Relaxed point defects in Ga2InAs3 (Cmc21)

Each is one defect in a periodic cell, named by the atoms that it adds and removes. Nearby atoms may have rearranged, and its site needn't be the most stable one. Unless it was free, the lattice is the bulk crystal's, which may come from another functional.

One interstitial In atom (As24Ga16In9, charge +3), loosely relaxed in r2SCAN+rVV10:
49
Lattice="0 7.0688 -6.7175 0 7.0688 6.7175 12.241 0 0" pbc="T T T"
As 3.968 5.916 -4.29
As 8.268 5.901 -4.271
As 2.15 9.425 -4.241
As 10.06 9.439 -4.247
As 0.047 5.716 -4.09
As 6.102 9.2 -4.083
Ga 2.119 4.623 -3.408
In 6.103 4.709 -3.398
Ga 10.204 4.759 -3.363
Ga 8.19 8.163 -3.367
In 12.216 8.235 -3.374
Ga 4.029 8.149 -3.349
As 2.342 4.522 -0.956
As 3.955 1.052 -0.906
As 8.242 1.128 -0.874
As 10.073 4.606 -0.91
As 3.959 8.17 -0.906
As 8.262 8.186 -0.905
As 2.142 11.668 -0.917
As 10.096 11.851 -0.907
As 6.054 4.774 -0.772
As 12.228 1.321 -0.668
As 12.193 8.361 -0.721
As 6.144 11.895 -0.737
In 0.19 5.629 -0.177
Ga 8.066 5.848 -0.096
Ga 10.125 9.629 -0.081
Ga 2.097 2.297 0.033
In 6.078 2.272 0.026
Ga 10.134 2.349 0.024
Ga 4.08 5.945 0.01
Ga 2.065 9.398 -0.001
In 6.091 9.391 0.013
In 0.057 12.938 0.013
Ga 4.043 12.927 -0.021
Ga 8.165 13.015 0.002
In 10.36 7.089 1.186
As 3.981 5.931 2.448
As 2.172 9.431 2.434
As 8.247 5.938 2.48
As 10.056 9.467 2.483
As 0.021 5.702 2.623
As 6.076 9.269 2.619
Ga 2.166 4.602 3.355
In 6.037 4.61 3.382
Ga 10.161 4.603 3.389
Ga 4.045 8.184 3.376
Ga 8.102 8.238 3.415
In 0.087 8.288 3.471

One interstitial In atom (As24Ga16In9, charge +1), relaxed in r2SCAN+rVV10:
49
Lattice="0 7.0688 -6.7175 0 7.0688 6.7175 12.241 0 0" pbc="T T T"
As 3.98 5.939 -4.232
As 8.259 5.944 -4.23
As 2.226 9.435 -4.217
As 10.01 9.436 -4.215
As -0.001 5.692 -4.081
As 6.126 9.287 -4.066
Ga 2.098 4.687 -3.333
In 6.119 4.703 -3.345
Ga 10.142 4.688 -3.338
Ga 4.115 8.167 -3.294
Ga 8.127 8.172 -3.286
In 12.239 8.19 -3.339
As 4.061 1.061 -0.926
As 8.181 1.064 -0.926
As 2.143 4.654 -0.871
As 10.099 4.655 -0.872
As 3.963 8.155 -0.859
As 8.273 8.154 -0.854
As 2.191 11.743 -0.87
As 10.052 11.744 -0.869
As 12.24 8.603 -0.753
As -0.001 1.273 -0.711
As 6.116 4.842 -0.724
As 6.125 11.871 -0.699
In 12.24 6.141 -0.069
Ga 2.211 2.29 -0.044
Ga 10.035 2.294 -0.042
In 6.118 2.353 0.038
Ga 4.054 5.894 0.026
Ga 8.186 5.889 0.025
In 6.117 9.362 0.022
Ga 2.135 9.498 0.03
Ga 10.103 9.498 0.031
In 0.001 12.882 0.008
Ga 4.084 12.97 0.036
Ga 8.164 12.971 0.038
In 0.001 3.53 1.203
As 3.987 5.932 2.474
As 8.259 5.932 2.472
As 2.192 9.499 2.48
As 10.045 9.502 2.482
As 6.121 9.269 2.63
As 0.001 5.876 2.681
Ga 4.067 8.193 3.343
Ga 8.176 8.193 3.346
Ga 2.107 4.703 3.399
In 6.124 4.725 3.401
Ga 10.137 4.701 3.4
In 12.238 8.405 3.395

One interstitial In atom (As24Ga16In9, charge +2, atomic moments summing to 0.6 μB), relaxed in r2SCAN+rVV10:
49
Lattice="0 7.0688 -6.7175 0 7.0688 6.7175 12.241 0 0" pbc="T T T"
As 3.976 5.93 -4.232
As 8.259 5.928 -4.229
As 2.205 9.453 -4.225
As 10.038 9.456 -4.222
As 12.238 5.694 -4.069
As 6.126 9.291 -4.069
Ga 2.089 4.682 -3.335
In 6.115 4.701 -3.336
Ga 10.15 4.678 -3.335
Ga 8.125 8.15 -3.3
In 0 8.177 -3.308
Ga 4.123 8.151 -3.304
As 4.069 1.06 -0.922
As 8.168 1.06 -0.922
As 2.152 4.657 -0.87
As 10.094 4.652 -0.868
As 3.961 8.167 -0.871
As 8.284 8.167 -0.868
As 2.181 11.752 -0.862
As 10.062 11.755 -0.862
As 12.24 1.284 -0.724
As 6.12 4.857 -0.723
As 0 8.59 -0.729
As 6.123 11.876 -0.699
Ga 2.226 2.299 -0.063
Ga 10.015 2.294 -0.06
In 0.002 6.121 -0.089
In 6.119 2.371 0.039
Ga 4.058 5.909 0.029
Ga 8.187 5.907 0.03
In 6.121 9.366 0.016
Ga 2.14 9.5 0.032
Ga 10.104 9.507 0.032
In 0.002 12.895 0.028
Ga 4.086 12.967 0.039
Ga 8.161 12.966 0.041
In -0.001 3.511 1.199
As 3.991 5.939 2.472
As 8.247 5.94 2.471
As 2.193 9.494 2.479
As 10.045 9.491 2.481
As 6.119 9.271 2.627
As 12.238 5.811 2.69
Ga 4.067 8.195 3.347
Ga 8.17 8.197 3.349
Ga 2.13 4.71 3.416
In 6.12 4.728 3.406
Ga 10.107 4.708 3.415
In 0 8.399 3.358

In in place of one As atom (As23Ga16In9, charge -2), loosely relaxed in r2SCAN+rVV10:
48
Lattice="0 7.0688 -6.7175 0 7.0688 6.7175 12.241 0 0" pbc="T T T"
As 4.041 5.907 -4.258
As 8.283 5.965 -4.253
In 2.206 9.51 -4.315
As 10.122 9.464 -4.247
As 12.18 5.703 -4.085
As 6.136 9.231 -4.064
Ga 2.078 4.715 -3.437
In 0.051 8.234 -3.35
Ga 8.227 8.253 -3.386
In 6.159 4.711 -3.34
Ga 10.137 4.653 -3.349
Ga 4.055 8.163 -3.32
As 3.977 1.124 -0.986
As 2.156 4.687 -0.995
As 8.271 1.124 -0.882
As 10.085 4.655 -0.889
As 3.994 8.178 -0.857
As 8.286 8.182 -0.916
As 10.095 11.728 -0.909
As 12.23 1.343 -0.819
As 2.147 11.785 -0.846
As 6.117 4.843 -0.712
As 12.218 8.38 -0.703
As 6.117 11.922 -0.748
Ga 2.083 2.414 -0.092
In 6.087 2.311 0.03
Ga 10.187 2.383 0.012
In 0.025 5.86 0.015
Ga 4.026 5.915 0.021
Ga 8.193 5.918 0.006
In 6.14 9.402 -0.004
Ga 2.072 9.474 -0.017
Ga 10.161 9.459 -0.001
Ga 4.059 13.029 0.008
Ga 8.196 12.981 -0.004
In 12.227 12.992 0.022
As 2.158 9.485 2.449
As 10.003 9.487 2.446
As 8.25 5.897 2.467
As 3.946 5.979 2.47
As 12.213 5.812 2.639
As 6.178 9.286 2.613
In 6.067 4.691 3.335
Ga 10.18 4.665 3.338
Ga 4.102 8.231 3.295
In 12.183 8.318 3.294
Ga 2.037 4.72 3.411
Ga 8.19 8.155 3.378

In in place of one As atom (As23Ga16In9, charge -1, atomic moments summing to 0.6 μB), loosely relaxed in r2SCAN+rVV10:
48
Lattice="0 7.0688 -6.7175 0 7.0688 6.7175 12.241 0 0" pbc="T T T"
As 8.275 5.941 -4.256
As 3.985 5.987 -4.258
In 2.211 9.501 -4.332
As 10.092 9.474 -4.27
As 12.185 5.742 -4.088
As 6.188 9.252 -4.076
Ga 2.064 4.73 -3.44
Ga 10.15 4.655 -3.356
Ga 8.248 8.22 -3.375
In 6.113 4.751 -3.348
Ga 4.139 8.246 -3.272
In 0.005 8.284 -3.341
As 3.969 1.118 -0.982
As 2.152 4.676 -1.003
As 8.262 1.116 -0.897
As 10.076 4.648 -0.898
As 8.283 8.181 -0.913
As 10.082 11.715 -0.911
As 12.219 1.324 -0.823
As 4 8.168 -0.836
As 2.142 11.759 -0.805
As 6.119 4.837 -0.72
As 12.208 8.365 -0.697
As 6.116 11.923 -0.741
Ga 2.064 2.403 -0.118
In 6.091 2.307 0.014
Ga 10.169 2.377 -0.009
In 0.017 5.84 -0.012
Ga 4.028 5.885 0.004
Ga 8.191 5.92 0.002
Ga 2.063 9.436 -0.009
In 6.143 9.407 0.003
Ga 10.156 9.452 0.007
Ga 4.064 13.029 0.007
Ga 8.193 12.982 -0.005
In 12.2 12.979 0.017
As 2.159 9.484 2.449
As 3.963 5.943 2.461
As 8.267 5.933 2.46
As 10.048 9.472 2.453
As 0.004 5.728 2.617
As 6.144 9.303 2.616
In 6.114 4.705 3.347
Ga 10.165 4.663 3.342
Ga 4.087 8.226 3.306
In 12.214 8.267 3.292
Ga 8.185 8.196 3.364
Ga 2.082 4.774 3.493

As in place of one Ga atom (As49Ga31In16, charge +2), relaxed in r2SCAN+rVV10:
96
Lattice="12.241 -7.0688 0 -12.241 -7.0688 0 0 -7.0688 -13.4351" pbc="T T T"
Ga -2.082 -18.782 -13.396
Ga -8.22 -15.35 -13.399
Ga -4.06 -15.294 -13.424
In -0.058 -15.343 -13.403
Ga 4.104 -15.307 -13.396
Ga 8.208 -15.29 -13.424
In -6.073 -11.777 -13.397
Ga 2.079 -11.787 -13.426
In 0.026 -8.356 -13.404
As -3.966 -15.242 -10.972
As 3.989 -15.235 -10.961
As -2.16 -11.707 -10.98
As 2.155 -11.712 -10.973
As 10.066 -11.698 -10.959
As -3.961 -8.174 -10.972
As 3.967 -8.203 -10.962
As -10.095 -11.718 -10.944
As -0.016 -15.421 -10.792
As -6.105 -11.888 -10.788
As 6.12 -11.901 -10.813
As 0 -8.385 -10.792
Ga -2.082 -16.496 -10.059
Ga 2.07 -16.441 -10.094
Ga -8.14 -13.009 -10.092
Ga -4.036 -12.973 -10.068
Ga 4.049 -12.954 -10.073
Ga 8.176 -12.977 -10.067
In -0.007 -12.893 -10.065
Ga -2.084 -9.443 -10.07
Ga 2.07 -9.448 -10.061
In 6.137 -9.391 -10.054
In -0.062 -5.877 -10.067
In -6.105 -9.369 -10.037
As -2.159 -16.559 -7.611
As 2.158 -16.575 -7.635
As -8.282 -13.027 -7.634
As -3.962 -13.027 -7.615
As 3.972 -13.029 -7.62
As 8.274 -13.027 -7.613
As -2.157 -9.492 -7.615
As 2.152 -9.495 -7.613
As -0.005 -12.841 -7.443
As -6.118 -9.305 -7.423
As 6.123 -9.303 -7.432
As 0.004 -5.768 -7.446
Ga 2.073 -11.775 -6.76
In 0.002 -15.366 -6.728
Ga -4.046 -15.296 -6.72
Ga 4.047 -15.301 -6.736
Ga -10.166 -11.771 -6.725
In -6.119 -11.832 -6.721
Ga -2.073 -11.763 -6.724
In 6.121 -11.827 -6.711
Ga 10.166 -11.764 -6.729
In -0.001 -8.296 -6.717
Ga -4.043 -8.229 -6.721
Ga 4.047 -8.237 -6.734
As -2.164 -11.702 -4.262
As 2.155 -11.713 -4.291
As -8.278 -8.182 -4.268
As -3.962 -8.171 -4.265
As 3.97 -8.167 -4.267
As 8.281 -8.168 -4.263
As -2.16 -4.639 -4.269
As 2.158 -4.64 -4.269
As 0.001 -15.445 -4.092
As -6.12 -11.906 -4.089
As 6.122 -11.9 -4.077
As -0.002 -8.36 -4.082
Ga -4.047 -12.969 -3.364
Ga 4.035 -12.966 -3.422
In 0.002 -12.912 -3.432
Ga -10.167 -9.437 -3.378
In -6.116 -9.38 -3.377
Ga -2.075 -9.43 -3.375
Ga 2.073 -9.447 -3.428
In 6.125 -9.371 -3.381
Ga 10.163 -9.435 -3.373
Ga -4.045 -5.902 -3.367
Ga 4.047 -5.897 -3.368
In -0.003 -5.832 -3.37
As -2.175 -9.481 -0.915
As 2.152 -9.468 -0.909
As -8.255 -5.963 -0.902
As -3.969 -5.958 -0.906
As 3.958 -5.984 -0.907
As 8.315 -5.952 -0.903
As 2.163 -2.453 -0.917
As -2.152 -2.414 -0.91
As 6.142 -9.286 -0.75
As 0.001 -12.853 -0.747
As -6.134 -9.28 -0.745
As 0.006 -5.768 -0.74
As 2.075 -11.769 -0.001
In 6.129 -4.757 -0.005
Ga -2.07 -4.695 0

As in place of one In atom (As49Ga32In15, charge +2), relaxed in r2SCAN+rVV10:
96
Lattice="12.241 -7.0688 0 -12.241 -7.0688 0 0 -7.0688 -13.4351" pbc="T T T"
As -3.936 -15.27 -10.986
As 3.938 -15.269 -10.986
As -2.144 -11.672 -10.98
As 2.144 -11.669 -10.98
As -3.989 -8.187 -10.995
As 3.99 -8.187 -10.995
As -10.19 -11.759 -10.932
As 10.19 -11.76 -10.932
As 0.001 -15.403 -10.823
As -6.158 -11.913 -10.817
As 6.159 -11.913 -10.818
As -0.001 -8.263 -10.801
Ga -4.052 -12.965 -10.076
Ga 4.049 -12.964 -10.077
In 0 -12.887 -10.059
In -6.142 -9.389 -10.062
In 6.142 -9.39 -10.062
As -0.001 -5.857 -10.065
Ga -2.02 -16.477 -10.039
Ga 2.021 -16.476 -10.038
Ga -8.204 -13.024 -10.043
Ga 8.202 -13.023 -10.043
Ga -2.117 -9.396 -10.044
Ga 2.116 -9.393 -10.044
As -2.153 -16.545 -7.605
As 2.157 -16.544 -7.604
As -8.249 -13.046 -7.602
As -3.965 -13.035 -7.622
As 3.968 -13.034 -7.623
As 8.254 -13.045 -7.602
As -2.174 -9.503 -7.604
As 2.177 -9.504 -7.604
As 0.003 -5.783 -7.558
As 0.002 -12.843 -7.437
As -6.121 -9.307 -7.438
As 6.125 -9.307 -7.439
Ga -10.121 -11.752 -6.768
Ga 10.129 -11.753 -6.768
In 0.002 -15.358 -6.688
Ga -4.057 -15.296 -6.705
Ga 4.061 -15.295 -6.706
In -6.1 -11.822 -6.694
Ga -2.075 -11.786 -6.722
Ga 2.079 -11.786 -6.72
In 6.105 -11.823 -6.693
In 0.002 -8.346 -6.734
Ga -4.056 -8.243 -6.691
Ga 4.06 -8.245 -6.692
As -2.165 -11.71 -4.267
As 2.165 -11.71 -4.267
As -8.278 -8.176 -4.252
As 8.279 -8.177 -4.252
As -2.138 -4.657 -4.3
As 2.139 -4.657 -4.299
As -3.968 -8.187 -4.243
As 3.969 -8.187 -4.244
As 0.002 -15.439 -4.074
As -6.122 -11.907 -4.072
As 6.125 -11.907 -4.072
As 0.002 -8.354 -4.103
Ga -4.046 -12.971 -3.355
Ga 4.046 -12.97 -3.356
In -0.001 -12.907 -3.412
Ga -10.17 -9.448 -3.382
In -6.128 -9.384 -3.353
Ga -2.068 -9.444 -3.372
Ga 2.07 -9.444 -3.37
In 6.127 -9.384 -3.354
Ga 10.171 -9.448 -3.383
Ga -4.039 -5.908 -3.376
Ga 4.039 -5.908 -3.378
In 0 -5.842 -3.348
As -2.151 -9.508 -0.898
As 2.152 -9.509 -0.896
As -8.281 -5.96 -0.887
As -3.955 -5.964 -0.908
As 3.958 -5.965 -0.91
As 8.284 -5.961 -0.886
As -2.159 -2.436 -0.911
As 2.161 -2.437 -0.91
As 0.001 -12.847 -0.777
As -6.116 -9.307 -0.729
As 6.117 -9.307 -0.729
As 0.001 -5.768 -0.727
In 0.001 -1.214 -0.061
Ga -2.037 -11.792 -0.03
Ga 2.04 -11.793 -0.03
In 0.001 -8.294 -0.02
Ga -8.189 -8.241 -0.024
Ga -4.042 -8.24 -0.014
Ga 4.045 -8.24 -0.014
Ga 8.191 -8.241 -0.023
In -6.114 -4.763 -0.013
In 6.116 -4.763 -0.014
Ga -2.071 -4.701 -0.006
Ga 2.075 -4.702 -0.006

Ga in place of one As atom (As47Ga33In16, charge -2), relaxed in r2SCAN+rVV10:
96
Lattice="12.241 -7.0688 0 -12.241 -7.0688 0 0 -7.0688 -13.4351" pbc="T T T"
Ga -2.06 -18.855 -13.416
Ga 2.08 -18.824 -13.36
In 0.029 -15.379 -13.406
Ga -8.189 -15.283 -13.419
Ga -4.037 -15.3 -13.431
Ga 4.028 -15.306 -13.417
Ga 8.188 -15.307 -13.428
In -6.149 -11.851 -13.395
In 6.123 -11.829 -13.423
In 0.004 -8.259 -13.394
As -3.957 -15.255 -10.97
As 3.937 -15.228 -10.957
Ga -10.035 -11.696 -11.002
As -2.137 -11.713 -10.981
As 2.159 -11.709 -10.972
As 10.081 -11.75 -10.96
As -3.981 -8.191 -10.968
As 3.982 -8.184 -10.958
As 0.003 -15.422 -10.78
As -6.086 -11.954 -10.772
As 6.127 -11.909 -10.795
As -0.027 -8.359 -10.77
Ga 2.062 -16.597 -10.095
Ga -2.063 -16.533 -10.1
Ga -4.01 -12.978 -10.09
Ga 4.058 -12.97 -10.089
Ga 8.191 -12.981 -10.087
Ga -8.252 -12.935 -10.097
In 0 -12.913 -10.076
In -6.157 -9.413 -10.105
Ga -2.077 -9.449 -10.092
Ga 2.062 -9.427 -10.097
In 6.12 -9.388 -10.087
In 0.121 -5.778 -10.123
As -2.154 -16.572 -7.621
As 2.158 -16.552 -7.613
As -8.263 -13.042 -7.612
As -3.957 -13.032 -7.619
As 3.963 -13.031 -7.618
As 8.281 -13.036 -7.619
As -2.162 -9.498 -7.624
As 2.159 -9.486 -7.621
As -6.127 -9.311 -7.458
As -0.019 -5.773 -7.452
As 0 -12.837 -7.439
As 6.125 -9.301 -7.449
In 0.011 -15.373 -6.714
Ga -4.039 -15.306 -6.718
Ga 4.04 -15.312 -6.714
Ga -10.173 -11.775 -6.736
In -6.128 -11.836 -6.712
Ga -2.074 -11.767 -6.716
Ga 2.075 -11.758 -6.716
In 6.125 -11.827 -6.726
Ga 10.177 -11.777 -6.707
In -0.005 -8.276 -6.727
Ga -4.056 -8.241 -6.72
Ga 4.056 -8.223 -6.709
As -2.159 -11.708 -4.259
As 2.163 -11.713 -4.257
As -8.271 -8.18 -4.258
As -3.962 -8.179 -4.253
As 3.973 -8.182 -4.255
As 8.273 -8.182 -4.251
As 2.158 -4.643 -4.26
As -2.157 -4.639 -4.242
As -0.004 -15.443 -4.088
As -6.116 -11.9 -4.077
As 6.126 -11.902 -4.099
As -0.001 -8.377 -4.1
Ga -4.047 -12.973 -3.354
Ga 4.064 -12.983 -3.354
In -0.008 -12.922 -3.354
Ga -10.169 -9.439 -3.352
Ga 2.075 -9.426 -3.358
Ga -4.05 -5.903 -3.352
In 0.007 -5.853 -3.358
Ga 4.047 -5.904 -3.355
In -6.121 -9.377 -3.339
Ga -2.067 -9.439 -3.345
In 6.117 -9.388 -3.33
Ga 10.168 -9.436 -3.341
As -2.146 -9.502 -0.883
As 2.161 -9.506 -0.93
As -8.293 -5.957 -0.924
As -3.972 -5.953 -0.894
As 3.964 -5.959 -0.894
As 8.277 -5.963 -0.896
As -2.146 -2.419 -0.883
As 2.154 -2.413 -0.889
As 0.009 -12.826 -0.755
As -6.116 -9.302 -0.717
As 6.112 -9.317 -0.706
As 0.002 -5.78 -0.73
Ga -2.068 -4.701 -0.003
Ga 2.07 -4.691 0.001
